Relaxed structures: Fm-3m CaF2(111) on Ibam Ba2ZnAs2(110)

8 cells of CaF2(111) on 2 of Ba2ZnAs2(110), with [1-21] along [001]; the film is strained by −1.6% and −1.7% in the plane and +1.8% along its normal. The learned potential PET-MAD placed the film on the substrate, for up to three pairs of terminations. DFT then relaxed up to 6 Å on each side of the interface, with the rest of the substrate held and the rest of the film rigid, and the same atoms of each slab alone.

The interface (32 As, 32 Ba, 48 Ca, 96 F and 16 Zn atoms), relaxed in r2SCAN+rVV10:
224
Lattice="6.543 0 0 0 15.0958 0 0 0 57.6" pbc="T T F"
Ba 6.538 1.226 7.12
Ba 3.267 8.774 7.12
As 3.27 1.229 7.789
As 6.541 8.777 7.789
Ba 3.269 4.401 8.659
Ba 6.541 11.948 8.659
As 6.539 3.68 9.094
As 3.268 11.228 9.094
Zn 1.689 1.819 9.71
Zn 4.849 1.82 9.714
Zn 1.578 9.368 9.714
Zn 4.96 9.367 9.71
As 3.271 7.455 10.175
As 6.542 15.003 10.175
Ba 6.54 6.683 10.545
Ba 3.269 14.231 10.545
As 3.269 2.52 11.562
As 6.541 10.068 11.562
Ba 0 2.568 12.361
Ba 3.272 10.116 12.361
Ba 3.272 5.565 13.048
Ba 0 13.113 13.048
As 0 5.617 13.875
As 3.272 13.165 13.875
Ba 3.272 1.344 14.752
Ba 0 8.892 14.752
As 0 0.643 15.192
As 3.272 8.191 15.192
Zn 1.636 6.272 15.767
Zn 4.907 6.272 15.767
Zn 1.636 13.82 15.767
Zn 4.907 13.82 15.767
As 3.272 4.354 16.341
As 0 11.902 16.341
Ba 0 3.653 16.781
Ba 3.272 11.201 16.781
As 0 6.928 17.658
As 3.272 14.476 17.658
Ba 3.272 6.98 18.485
Ba 0 14.528 18.485
Ba 3.272 2.429 19.172
Ba 0 9.977 19.172
As 0 2.481 19.999
As 3.272 10.029 19.999
Ba 0 5.755 20.876
Ba 3.272 13.303 20.876
As 3.272 5.054 21.317
As 0 12.602 21.317
Zn 1.636 3.136 21.891
Zn 4.907 3.136 21.891
Zn 1.636 10.684 21.891
Zn 4.907 10.684 21.891
As 3.272 1.218 22.465
As 0 8.766 22.465
Ba 0 0.517 22.906
Ba 3.272 8.065 22.906
As 0 3.791 23.783
As 3.272 11.339 23.783
Ba 3.272 3.844 24.609
Ba 0 11.392 24.609
Ba 0 6.84 25.297
Ba 3.272 14.388 25.297
As 3.315 6.874 26.109
As 6.527 14.435 26.11
Ba 0.005 2.685 27.138
Ba 3.294 10.207 27.169
As 3.26 1.957 27.454
As 0.047 9.486 27.471
Zn 1.583 0.007 27.962
Zn 4.922 0.025 27.966
Zn 1.724 7.507 27.967
Zn 4.916 7.535 27.983
As 0.05 5.671 28.591
As 3.259 13.246 28.57
Ba 6.517 12.543 29.003
Ba 3.334 4.957 29.059
As 6.531 0.634 29.895
As 3.337 8.118 29.919
Ba 3.235 0.7 30.511
Ba 0.068 8.213 30.52
F 1.698 3.166 32.682
F 4.825 5.027 32.74
F 4.652 1.272 32.802
F 1.392 7.018 32.774
F 5.083 8.888 32.797
F 1.528 10.693 32.836
F 1.8 14.475 32.755
F 4.914 12.597 32.851
Ca 0.464 1.268 33.282
Ca 3.737 6.98 33.346
Ca 0.46 5.037 33.576
Ca 3.794 10.708 33.561
Ca 0.54 12.626 33.648
Ca 3.746 3.201 33.708
Ca 3.822 14.444 33.79
Ca 0.539 8.863 33.873
F 5.987 3.103 34.343
F 2.649 5.137 34.367
F 5.88 6.931 34.445
F 2.762 8.802 34.405
F 6.039 14.557 34.393
F 2.604 1.282 34.461
F 5.957 10.751 34.52
F 2.704 12.562 34.472
F 0.491 5.033 35.946
F 3.783 3.198 35.98
F 3.76 6.94 36.029
F 3.772 10.698 35.998
F 0.515 12.634 36.001
F 3.809 14.484 36.035
F 0.49 1.291 36.059
F 0.533 8.822 36.085
Ca 2.659 1.296 36.806
Ca 5.973 3.153 36.797
Ca 2.679 5.081 36.793
Ca 5.929 6.909 36.808
Ca 2.726 8.809 36.832
Ca 5.952 10.738 36.844
Ca 2.695 12.585 36.834
Ca 5.992 14.524 36.825
F 4.844 1.295 37.624
F 1.608 3.194 37.62
F 4.87 5.035 37.622
F 1.577 6.925 37.626
F 4.885 8.832 37.633
F 1.602 10.718 37.628
F 4.877 12.61 37.628
F 1.62 14.481 37.631
F 2.695 1.28 39.184
F 5.966 3.167 39.184
F 2.695 5.054 39.184
F 5.966 6.941 39.184
F 2.695 8.828 39.184
F 5.966 10.715 39.184
F 2.695 12.602 39.184
F 5.966 14.489 39.184
Ca 4.875 1.28 39.996
Ca 1.604 3.167 39.996
Ca 4.875 5.054 39.996
Ca 1.604 6.941 39.996
Ca 4.875 8.828 39.996
Ca 1.604 10.715 39.996
Ca 4.875 12.602 39.996
Ca 1.604 14.489 39.996
F 0.512 1.278 40.807
F 3.784 3.165 40.807
F 0.512 5.052 40.807
F 3.784 6.939 40.807
F 0.512 8.826 40.807
F 3.784 10.713 40.807
F 0.512 12.6 40.807
F 3.784 14.487 40.807
F 4.875 1.28 42.373
F 1.604 3.167 42.373
F 4.875 5.054 42.373
F 1.604 6.941 42.373
F 4.875 8.828 42.373
F 1.604 10.715 42.373
F 4.875 12.602 42.373
F 1.604 14.489 42.373
Ca 0.513 1.28 43.185
Ca 3.785 3.167 43.185
Ca 0.513 5.054 43.185
Ca 3.785 6.941 43.185
Ca 0.513 8.828 43.185
Ca 3.785 10.715 43.185
Ca 0.513 12.602 43.185
Ca 3.785 14.489 43.185
F 2.693 1.278 43.996
F 5.965 3.165 43.996
F 2.693 5.052 43.996
F 5.965 6.939 43.996
F 2.693 8.826 43.996
F 5.965 10.713 43.996
F 2.693 12.6 43.996
F 5.965 14.487 43.996
F 0.514 1.277 45.563
F 3.785 3.164 45.563
F 0.514 5.051 45.563
F 3.785 6.938 45.563
F 0.514 8.825 45.563
F 3.785 10.712 45.563
F 0.514 12.599 45.563
F 3.785 14.486 45.563
Ca 2.692 1.278 46.38
Ca 5.963 3.165 46.38
Ca 2.692 5.052 46.38
Ca 5.963 6.939 46.38
Ca 2.692 8.826 46.38
Ca 5.963 10.713 46.38
Ca 2.692 12.6 46.38
Ca 5.963 14.487 46.38
F 4.875 1.276 47.19
F 1.603 3.163 47.19
F 4.875 5.05 47.19
F 1.603 6.937 47.19
F 4.875 8.824 47.19
F 1.603 10.711 47.19
F 4.875 12.598 47.19
F 1.603 14.485 47.19
F 2.699 1.276 48.733
F 5.971 3.163 48.733
F 2.699 5.05 48.733
F 5.971 6.937 48.733
F 2.699 8.824 48.733
F 5.971 10.71 48.733
F 2.699 12.598 48.733
F 5.971 14.485 48.733
Ca 4.878 1.274 49.551
Ca 1.607 3.161 49.551
Ca 4.878 5.048 49.551
Ca 1.607 6.935 49.551
Ca 4.878 8.822 49.551
Ca 1.607 10.709 49.551
Ca 4.878 12.596 49.551
Ca 1.607 14.483 49.551
F 0.517 1.275 50.391
F 3.788 3.162 50.391
F 0.517 5.049 50.391
F 3.788 6.936 50.391
F 0.517 8.823 50.391
F 3.788 10.71 50.391
F 0.517 12.597 50.391
F 3.788 14.484 50.391

The strained slab of Fm-3m CaF2(111) alone (48 Ca and 96 F atoms), relaxed in r2SCAN+rVV10:
144
Lattice="6.543 0 0 0 15.0958 0 0 0 30.72" pbc="T T F"
F 4.904 1.259 6.585
F 1.632 3.146 6.586
F 4.904 5.033 6.584
F 1.632 6.92 6.584
F 4.904 8.807 6.585
F 1.632 10.694 6.584
F 4.903 12.581 6.584
F 1.632 14.467 6.585
Ca 0.541 1.258 7.412
Ca 3.813 3.146 7.413
Ca 0.541 5.033 7.412
Ca 3.813 6.92 7.412
Ca 0.542 8.807 7.413
Ca 3.813 10.694 7.412
Ca 0.541 12.581 7.412
Ca 3.813 14.467 7.412
F 2.722 1.258 8.227
F 5.994 3.145 8.227
F 2.721 5.032 8.227
F 5.993 6.92 8.227
F 2.723 8.807 8.227
F 5.993 10.693 8.227
F 2.722 12.581 8.227
F 5.993 14.467 8.227
F 0.542 1.258 9.769
F 3.813 3.145 9.769
F 0.542 5.032 9.769
F 3.814 6.92 9.769
F 0.542 8.806 9.769
F 3.813 10.693 9.769
F 0.542 12.58 9.769
F 3.813 14.467 9.769
Ca 2.722 1.258 10.582
Ca 5.994 3.145 10.582
Ca 2.722 5.032 10.582
Ca 5.994 6.919 10.582
Ca 2.722 8.806 10.582
Ca 5.994 10.693 10.582
Ca 2.722 12.58 10.582
Ca 5.994 14.467 10.582
F 4.902 1.258 11.392
F 1.631 3.145 11.392
F 4.903 5.032 11.392
F 1.631 6.919 11.392
F 4.903 8.806 11.392
F 1.631 10.693 11.392
F 4.903 12.58 11.392
F 1.631 14.467 11.392
F 2.723 1.258 12.953
F 5.994 3.144 12.953
F 2.723 5.032 12.953
F 5.994 6.918 12.953
F 2.723 8.806 12.953
F 5.994 10.692 12.953
F 2.723 12.579 12.953
F 5.994 14.466 12.953
Ca 4.903 1.258 13.764
Ca 1.631 3.145 13.764
Ca 4.903 5.032 13.764
Ca 1.631 6.919 13.764
Ca 4.903 8.806 13.764
Ca 1.631 10.693 13.764
Ca 4.903 12.579 13.764
Ca 1.631 14.466 13.764
F 0.54 1.256 14.575
F 3.811 3.143 14.575
F 0.54 5.03 14.575
F 3.811 6.917 14.575
F 0.54 8.804 14.575
F 3.811 10.691 14.575
F 0.54 12.578 14.575
F 3.811 14.465 14.575
F 4.903 1.258 16.142
F 1.632 3.144 16.142
F 4.903 5.032 16.142
F 1.632 6.918 16.142
F 4.903 8.806 16.142
F 1.632 10.692 16.142
F 4.903 12.579 16.142
F 1.632 14.466 16.142
Ca 0.541 1.258 16.953
Ca 3.812 3.145 16.953
Ca 0.541 5.032 16.953
Ca 3.812 6.919 16.953
Ca 0.541 8.806 16.953
Ca 3.812 10.693 16.953
Ca 0.541 12.579 16.953
Ca 3.812 14.466 16.953
F 2.721 1.256 17.764
F 5.992 3.143 17.764
F 2.721 5.03 17.764
F 5.992 6.917 17.764
F 2.721 8.804 17.764
F 5.992 10.691 17.764
F 2.721 12.578 17.764
F 5.992 14.465 17.764
F 0.542 1.255 19.331
F 3.813 3.142 19.331
F 0.542 5.029 19.331
F 3.813 6.916 19.331
F 0.542 8.803 19.331
F 3.813 10.69 19.331
F 0.542 12.576 19.331
F 3.813 14.463 19.331
Ca 2.72 1.256 20.149
Ca 5.991 3.143 20.149
Ca 2.72 5.03 20.149
Ca 5.991 6.917 20.149
Ca 2.72 8.804 20.149
Ca 5.991 10.691 20.149
Ca 2.72 12.578 20.149
Ca 5.991 14.465 20.149
F 4.903 1.254 20.959
F 1.631 3.141 20.959
F 4.903 5.028 20.959
F 1.631 6.915 20.959
F 4.903 8.802 20.959
F 1.631 10.689 20.959
F 4.903 12.576 20.959
F 1.631 14.463 20.959
F 2.727 1.253 22.501
F 5.998 3.14 22.501
F 2.727 5.027 22.501
F 5.998 6.914 22.501
F 2.727 8.801 22.501
F 5.998 10.688 22.501
F 2.727 12.575 22.501
F 5.998 14.462 22.501
Ca 4.906 1.252 23.319
Ca 1.635 3.139 23.319
Ca 4.906 5.026 23.319
Ca 1.635 6.913 23.319
Ca 4.906 8.8 23.319
Ca 1.635 10.687 23.319
Ca 4.906 12.574 23.319
Ca 1.635 14.461 23.319
F 0.545 1.253 24.16
F 3.816 3.14 24.16
F 0.545 5.027 24.16
F 3.816 6.914 24.16
F 0.545 8.801 24.16
F 3.816 10.688 24.16
F 0.545 12.575 24.16
F 3.816 14.462 24.16
